Relaxed surfaces of Ti3SiC2 (P63/mmc)

Miller indices refer to the conventional cell with roughly a = 3.0 Å, c = 17.6 Å. A slab's termination, or an adsorbate's site, needn't be the most stable one. Unless it was free, the lattice is the bulk crystal's, which may come from another functional.

A (10-10) slab (16 C, 8 Si and 24 Ti atoms), relaxed in PBEsol:
48
Lattice="3.0426 0 0 0 17.577 0 0 0 27.8749" pbc="T T F"
Si 0 4.394 7.695
Ti 1.521 2.362 8.397
Ti 1.521 6.426 8.397
C 0 1.185 9.078
C 0 7.604 9.078
Si 1.521 4.394 10.043
Ti 1.521 0.017 10.075
Ti 1.521 8.771 10.075
C 0 10.092 10.819
C 0 16.273 10.819
Ti 0 2.358 10.896
Ti 0 6.43 10.896
Ti 1.521 11.143 11.716
Ti 1.521 15.223 11.716
C 1.521 1.243 11.758
C 1.521 7.546 11.758
Si 0 4.394 12.582
Ti 0 8.791 12.643
Si 0 13.183 12.579
Ti 0 17.575 12.643
Ti 1.521 2.376 13.503
Ti 1.521 6.413 13.503
C 1.521 10.068 13.49
C 1.521 16.297 13.49
C 0 1.28 14.385
C 0 7.509 14.385
Ti 0 11.164 14.371
Ti 0 15.201 14.371
Ti 1.521 0.002 15.232
Ti 1.521 8.786 15.232
Si 1.521 4.394 15.296
Si 1.521 13.183 15.293
C 0 10.031 16.117
C 0 16.334 16.117
Ti 0 2.354 16.159
Ti 0 6.434 16.159
Ti 1.521 11.147 16.979
Ti 1.521 15.219 16.979
C 1.521 1.304 17.055
C 1.521 7.485 17.055
Ti 0 8.806 17.8
Si 0 13.183 17.831
Ti 0 17.56 17.8
C 1.521 9.973 18.797
C 1.521 16.392 18.797
Ti 0 11.151 19.477
Ti 0 15.215 19.477
Si 1.521 13.183 20.18

A (0001) slab (8 C, 4 Si and 12 Ti atoms), relaxed in PBEsol with the first 10 atoms held:
24
Lattice="3.0426 0 0 0 5.27 0 0 0 30.252" pbc="T T F"
Ti 0 0 11.744
Ti 1.521 2.635 11.744
C 0 1.757 13.013
C 1.521 4.392 13.013
Ti 1.521 0.878 14.113
Ti 0 3.513 14.113
Si 0 0 16.139
Si 1.521 2.635 16.139
Ti 1.521 0.878 18.164
Ti 0 3.513 18.164
Si 1.521 2.886 7.257
Si 0 4.816 7.316
Ti 0 1.766 9.288
Ti 1.521 4.384 9.444
C 1.521 0.895 10.435
C 0 3.493 10.499
C 0 1.757 19.261
C 1.521 4.392 19.26
Ti 0 0 20.514
Ti 1.521 2.635 20.515
C 1.521 0.878 21.833
C 0 3.513 21.833
Ti 0 1.756 22.859
Ti 1.521 4.392 22.859

A (10-12) slab (20 C, 10 Si and 30 Ti atoms), relaxed in PBEsol:
60
Lattice="3.0426 0 0 0 18.35 0 0 0 29.5221" pbc="T T F"
Ti 1.521 5.654 7.532
C 0 6.564 8.424
Si 1.521 3.288 8.485
Ti 0 1.189 8.85
C 1.521 18.235 9.212
Ti 1.521 7.444 9.744
Ti 0 16.823 9.833
Ti 0 4.98 9.925
C 1.521 15.34 10.154
Ti 0 14.088 10.741
C 0 8.495 10.77
Si 0 2.645 11.035
C 1.521 5.841 11.054
Si 1.521 11.823 11.098
Ti 1.521 0.493 11.294
C 0 17.528 11.79
Ti 1.521 9.332 11.873
Ti 0 6.817 12.231
Ti 1.521 16.092 12.272
Ti 1.521 4.315 12.459
C 0 14.634 12.719
Si 0 11.146 13.291
Ti 1.521 13.354 13.255
C 1.521 7.851 13.38
Si 1.521 1.922 13.563
C 0 5.143 13.596
Ti 0 18.115 13.802
C 1.521 16.789 14.291
Ti 0 8.693 14.497
Ti 1.521 6.148 14.761
Ti 0 15.323 14.761
Ti 0 3.603 15.025
C 1.521 13.857 15.231
Ti 0 12.531 15.72
C 0 7.153 15.926
Si 1.521 10.375 15.96
C 1.521 4.445 16.142
Si 0 1.15 16.231
Ti 1.521 17.292 16.268
C 0 16.012 16.803
Ti 1.521 7.981 17.063
Ti 0 5.479 17.291
Ti 1.521 14.554 17.25
Ti 1.521 2.964 17.649
C 0 13.118 17.732
Ti 1.521 11.803 18.228
Si 1.521 0.474 18.424
C 1.521 6.455 18.468
Si 0 9.652 18.487
C 0 3.801 18.752
Ti 0 16.558 18.782
C 1.521 15.307 19.368
Ti 0 7.316 19.597
Ti 0 13.823 19.689
Ti 1.521 4.852 19.778
C 1.521 12.411 20.31
Ti 0 11.107 20.672
Si 1.521 9.008 21.037
C 0 5.732 21.098
Ti 1.521 6.642 21.99

A (10-18) slab (28 C, 14 Si and 42 Ti atoms), relaxed in PBEsol:
84
Lattice="3.0426 0 0 0 27.4465 0 0 0 26.2142" pbc="T T F"
Ti 0 8.518 7.371
C 1.521 9.825 7.558
Ti 0 1.6 7.729
C 0 27.114 7.956
Si 0 4.217 8.056
Ti 0 11.299 8.123
Si 0 17.796 8.199
Ti 0 24.913 8.218
C 0 22.84 8.277
C 1.521 12.813 8.395
Ti 0 20.875 8.496
Ti 0 14.136 8.802
Ti 1.521 6.306 9.025
C 0 7.721 9.236
Ti 1.521 27.157 9.293
Si 1.521 16.218 9.52
C 1.521 25.084 9.571
Ti 1.521 9.235 9.72
Ti 1.521 22.961 9.742
Si 1.521 2.342 9.75
C 1.521 20.819 9.849
C 0 10.726 10.108
Ti 1.521 18.777 10.181
Ti 1.521 12.11 10.441
Ti 0 4.311 10.752
C 1.521 5.707 10.98
Ti 0 25.158 11.04
C 0 23.101 11.319
Ti 0 7.199 11.386
Si 0 14.078 11.403
Ti 0 20.955 11.449
Si 0 0.347 11.457
C 0 18.787 11.583
C 1.521 8.682 11.786
Ti 0 16.726 11.804
Ti 0 10.065 12.078
Ti 1.521 2.314 12.455
C 0 3.698 12.72
Ti 1.521 23.139 12.711
C 1.521 21.083 12.996
Ti 1.521 5.185 13.107
Si 1.521 12.022 13.09
Ti 1.521 18.908 13.107
Si 1.521 25.795 13.125
C 1.521 16.734 13.218
C 0 6.673 13.494
Ti 1.521 14.677 13.503
Ti 1.521 8.056 13.759
Ti 0 0.306 14.136
C 1.521 1.689 14.429
Ti 0 21.091 14.41
C 0 19.03 14.631
Ti 0 3.171 14.828
Si 0 10.024 14.758
Ti 0 16.862 14.765
Si 0 23.739 14.811
C 0 14.716 14.896
C 1.521 4.663 15.234
Ti 0 12.659 15.174
Ti 0 6.06 15.462
Ti 1.521 25.707 15.774
Ti 1.521 19.039 16.033
C 0 27.091 16.106
C 1.521 16.998 16.366
Ti 1.521 1.136 16.495
Si 1.521 8.028 16.464
Ti 1.521 14.856 16.472
C 1.521 12.733 16.643
Si 1.521 21.599 16.694
Ti 1.521 10.66 16.921
C 0 2.649 16.978
Ti 1.521 4.065 17.189
Ti 0 23.681 17.412
Ti 0 16.942 17.718
C 1.521 25.004 17.82
C 0 14.977 17.937
Ti 0 12.904 17.997
Si 0 20.021 18.015
Ti 0 26.518 18.091
Si 0 6.154 18.158
C 0 10.703 18.258
Ti 0 8.77 18.485
C 1.521 0.546 18.656
Ti 0 1.852 18.843

A (20-21) slab (32 C, 16 Si and 48 Ti atoms), relaxed in PBEsol with the first 52 atoms held:
96
Lattice="3.0426 0 0 1.5213 35.2526 0 0 0 28.7815" pbc="T T F"
Ti 1.521 26.095 11.62
C 3.043 16 11.744
Si 1.521 30.477 11.948
C 1.521 7.171 11.963
Ti 3.043 19.628 12.016
Ti 1.521 10.798 12.235
Ti 3.043 23.667 12.319
Ti 1.521 34.859 12.277
Ti 1.521 14.837 12.538
Si 3.043 3.988 12.605
C 3.043 27.294 12.591
C 1.521 18.465 12.81
Ti 3.043 8.37 12.934
C 3.043 33.528 13.058
Ti 1.521 1.903 13.33
Si 3.043 12.752 13.262
C 1.521 24.699 13.277
Ti 1.521 28.326 13.549
Ti 1.521 5.942 13.632
Ti 3.043 17.134 13.591
C 1.521 9.569 13.904
Si 3.043 21.516 13.919
Ti 1.521 32.365 13.851
C 3.043 0.74 14.123
Ti 3.043 25.898 14.247
C 1.521 15.803 14.372
C 3.043 6.974 14.591
Ti 1.521 19.431 14.644
Si 3.043 30.28 14.576
Ti 3.043 10.601 14.863
Ti 1.521 23.47 14.946
Ti 3.043 34.662 14.904
Si 1.521 3.791 15.233
Ti 3.043 14.64 15.165
C 1.521 27.097 15.218
C 3.043 18.268 15.437
Ti 1.521 8.173 15.561
C 1.521 33.331 15.685
Si 1.521 12.555 15.89
C 3.043 24.502 15.904
Ti 3.043 1.706 15.957
Ti 1.521 16.937 16.218
Ti 3.043 28.129 16.176
Ti 3.043 5.745 16.26
C 3.043 9.372 16.532
Si 1.521 21.319 16.547
Ti 3.043 32.168 16.479
C 1.521 0.543 16.751
Ti 1.521 25.701 16.875
C 3.043 15.606 16.999
C 1.521 6.777 17.218
Si 1.521 30.083 17.204
Si 3.043 4.363 7.685
Ti 1.521 2.279 8.228
Ti 1.521 6.342 8.536
C 3.043 1.058 8.823
Si 3.043 21.873 8.976
C 3.043 7.462 9.308
Ti 1.521 19.792 9.529
Ti 3.043 35.067 9.73
Ti 1.521 23.853 9.817
Si 1.521 4.182 10.014
C 3.043 18.572 10.13
Ti 1.521 8.55 10.394
C 1.521 33.696 10.378
C 3.043 24.99 10.574
Ti 3.043 2.099 10.727
Ti 3.043 6.133 11.025
Ti 1.521 17.344 11.057
C 3.043 9.815 11.247
Ti 3.043 32.589 11.216
Si 1.521 21.712 11.305
C 1.521 0.918 11.497
Ti 3.043 19.213 17.288
Ti 1.521 34.45 17.438
Ti 1.521 10.417 17.469
Ti 3.043 23.292 17.603
Ti 1.521 14.436 17.771
C 3.043 26.879 17.829
Ti 3.043 8.009 18.096
C 1.521 18.1 18.112
C 3.043 33.214 18.371
Si 3.043 12.36 18.49
C 1.521 24.278 18.583
Ti 3.043 16.722 18.762
Ti 1.521 27.955 18.755
Ti 1.521 32.008 18.996
C 1.521 9.091 19.188
Ti 3.043 25.543 19.41
C 1.521 15.486 19.672
Si 3.043 29.962 19.717
Ti 3.043 10.207 19.963
Ti 3.043 14.266 20.27
C 1.521 26.675 20.529
Si 1.521 12.183 20.822
Ti 3.043 27.78 21.176

A (10-11) slab (16 C, 8 Si and 24 Ti atoms), relaxed in PBEsol with the first 22 atoms held:
48
Lattice="3.0426 0 0 1.5213 17.7734 0 0 0 27.8634" pbc="T T F"
C 3.043 9.425 11.664
Ti 1.521 16.992 11.91
C 1.521 6.786 12.157
Si 3.043 3.564 12.562
C 3.043 15.607 12.591
Ti 1.521 10.383 12.696
Ti 1.521 1.432 13.13
Ti 3.043 7.91 13.213
Ti 1.521 14.389 13.296
Ti 1.521 5.437 13.731
C 3.043 0.213 13.836
Si 3.043 12.256 13.865
C 1.521 9.034 14.27
Ti 3.043 16.601 14.516
C 3.043 6.395 14.762
Si 1.521 3.174 15.168
C 1.521 15.217 15.197
Ti 3.043 9.993 15.302
Ti 3.043 1.041 15.736
Ti 1.521 7.519 15.819
Ti 3.043 13.998 15.902
Ti 3.043 5.046 16.336
Si 3.043 4.293 7.687
Ti 1.521 2.172 8.071
C 3.043 0.91 8.573
Ti 1.521 6.208 8.675
Ti 3.043 17.376 9.388
C 3.043 7.262 9.529
C 1.521 15.957 9.935
Si 1.521 3.945 9.991
Ti 3.043 1.814 10.547
Ti 1.521 8.272 10.701
Ti 3.043 14.796 10.697
Ti 3.043 5.816 11.145
C 1.521 0.58 11.229
Si 1.521 12.635 11.361
Si 1.521 11.863 16.474
C 3.043 17.633 16.482
C 3.043 8.618 16.856
Ti 1.521 16.213 17.035
C 1.521 5.96 17.398
Ti 1.521 9.622 17.863
C 3.043 14.905 17.867
Ti 3.043 7.156 18.325
Ti 1.521 13.655 18.402
Si 3.043 11.555 18.965
C 1.521 8.202 19.528
Ti 3.043 9.258 20.254

A (10-16) slab (24 C, 12 Si and 36 Ti atoms), relaxed in PBEsol:
72
Lattice="3.0426 0 0 0 23.6411 0 0 0 26.5508" pbc="T T F"
Ti 0 6.936 7.442
Si 0 9.551 7.48
C 0 5.085 8.009
Ti 1.521 11.848 8.101
C 0 13.235 8.097
Ti 1.521 14.74 8.409
C 0 16.294 8.426
Ti 0 2.993 8.597
Ti 1.521 17.639 8.667
C 0 0.953 8.938
Ti 1.521 5.364 9.33
Si 1.521 8.038 9.323
Si 0 19.717 9.388
Ti 0 22.684 9.414
C 1.521 3.353 9.917
Ti 0 10.12 10.091
C 1.521 11.514 10.13
Ti 0 13.041 10.324
Ti 1.521 1.274 10.377
C 1.521 14.566 10.476
Ti 0 15.983 10.573
C 1.521 22.808 10.767
Si 1.521 18.124 11.229
Ti 1.521 20.806 11.317
Ti 0 3.625 11.362
Si 0 6.285 11.361
C 0 1.622 11.917
Ti 1.521 8.359 12.037
C 0 9.767 12.109
Ti 1.521 11.31 12.293
Ti 0 23.14 12.32
C 0 12.83 12.465
Ti 1.521 14.244 12.535
C 0 21.013 12.723
Si 0 16.337 13.191
Ti 1.521 1.837 13.292
Ti 0 19.013 13.259
Si 1.521 4.513 13.36
C 1.521 23.479 13.828
Ti 0 6.606 14.015
C 1.521 8.02 14.086
Ti 1.521 21.352 14.231
Ti 0 9.54 14.258
C 1.521 11.083 14.442
Ti 0 12.492 14.514
C 1.521 19.228 14.633
Ti 0 0.044 15.233
Si 1.521 14.565 15.19
Ti 1.521 17.226 15.189
Si 0 2.726 15.322
C 0 21.683 15.784
Ti 1.521 4.867 15.977
C 0 6.285 16.075
Ti 1.521 7.809 16.227
Ti 0 19.576 16.174
C 0 9.337 16.421
Ti 1.521 10.731 16.459
C 0 17.498 16.634
Ti 1.521 21.808 17.137
Si 1.521 1.134 17.163
Si 0 12.812 17.228
Ti 0 15.486 17.221
C 1.521 19.898 17.612
Ti 0 3.211 17.884
Ti 1.521 17.858 17.954
C 1.521 4.557 18.125
Ti 0 6.111 18.142
Ti 0 9.002 18.45
C 1.521 7.615 18.454
C 1.521 15.765 18.542
Si 1.521 11.299 19.071
Ti 1.521 13.915 19.109

A (10-17) slab (24 C, 12 Si and 36 Ti atoms), relaxed in PBEsol with the first 27 atoms held:
72
Lattice="3.0426 0 0 1.5213 25.4787 0 0 0 25.4947" pbc="T T F"
C 3.043 19.857 10.874
Ti 3.043 5.405 10.986
Si 3.043 15.157 11.034
C 1.521 6.8 11.177
Ti 3.043 17.826 11.289
Ti 3.043 8.311 11.489
Ti 1.521 24.274 11.689
C 1.521 9.822 11.801
Si 3.043 1.464 11.943
Ti 3.043 11.217 11.992
C 1.521 22.243 12.104
Ti 1.521 20.096 12.398
C 1.521 17.95 12.691
Ti 1.521 3.497 12.803
Si 1.521 13.25 12.852
C 3.043 4.892 12.994
Ti 1.521 15.918 13.106
Ti 1.521 6.403 13.307
Ti 3.043 22.367 13.507
C 3.043 7.914 13.619
Ti 1.521 9.309 13.81
Si 3.043 25.035 13.761
C 3.043 20.336 13.922
Ti 3.043 18.189 14.216
C 3.043 16.042 14.509
Ti 3.043 1.59 14.621
Si 3.043 11.342 14.67
Ti 3.043 9.357 7.391
C 1.521 10.671 7.49
Si 3.043 18.806 7.519
Ti 3.043 21.415 7.678
Ti 3.043 12.176 7.954
C 1.521 13.702 8.119
Ti 3.043 2.513 8.151
Si 3.043 5.149 8.312
Ti 3.043 15.038 8.445
C 3.043 0.599 8.518
Ti 1.521 23.97 8.815
Si 1.521 17.21 8.973
C 1.521 21.781 8.959
Ti 1.521 7.283 9.182
C 3.043 8.699 9.311
Ti 1.521 19.755 9.516
Ti 1.521 10.233 9.692
Ti 1.521 0.725 9.848
C 3.043 11.741 9.976
Si 1.521 3.376 10.123
Ti 1.521 13.142 10.209
C 3.043 24.147 10.228
Ti 3.043 22.02 10.56
C 1.521 2.984 14.837
Ti 3.043 13.999 14.94
Ti 3.043 4.492 15.107
Ti 1.521 20.484 15.307
C 1.521 6.02 15.483
Ti 3.043 7.438 15.608
Si 1.521 23.123 15.648
C 1.521 18.465 15.793
Ti 1.521 16.33 16.059
Si 1.521 9.527 16.444
C 1.521 14.195 16.377
Ti 3.043 25.16 16.383
C 3.043 1.03 16.707
Ti 1.521 2.558 16.866
Ti 1.521 12.134 17.028
Ti 3.043 18.522 17.144
Si 3.043 21.767 17.132
C 3.043 4.065 17.316
Ti 1.521 5.38 17.405
C 3.043 16.625 17.486
Ti 3.043 14.516 17.735
C 3.043 12.608 18.157
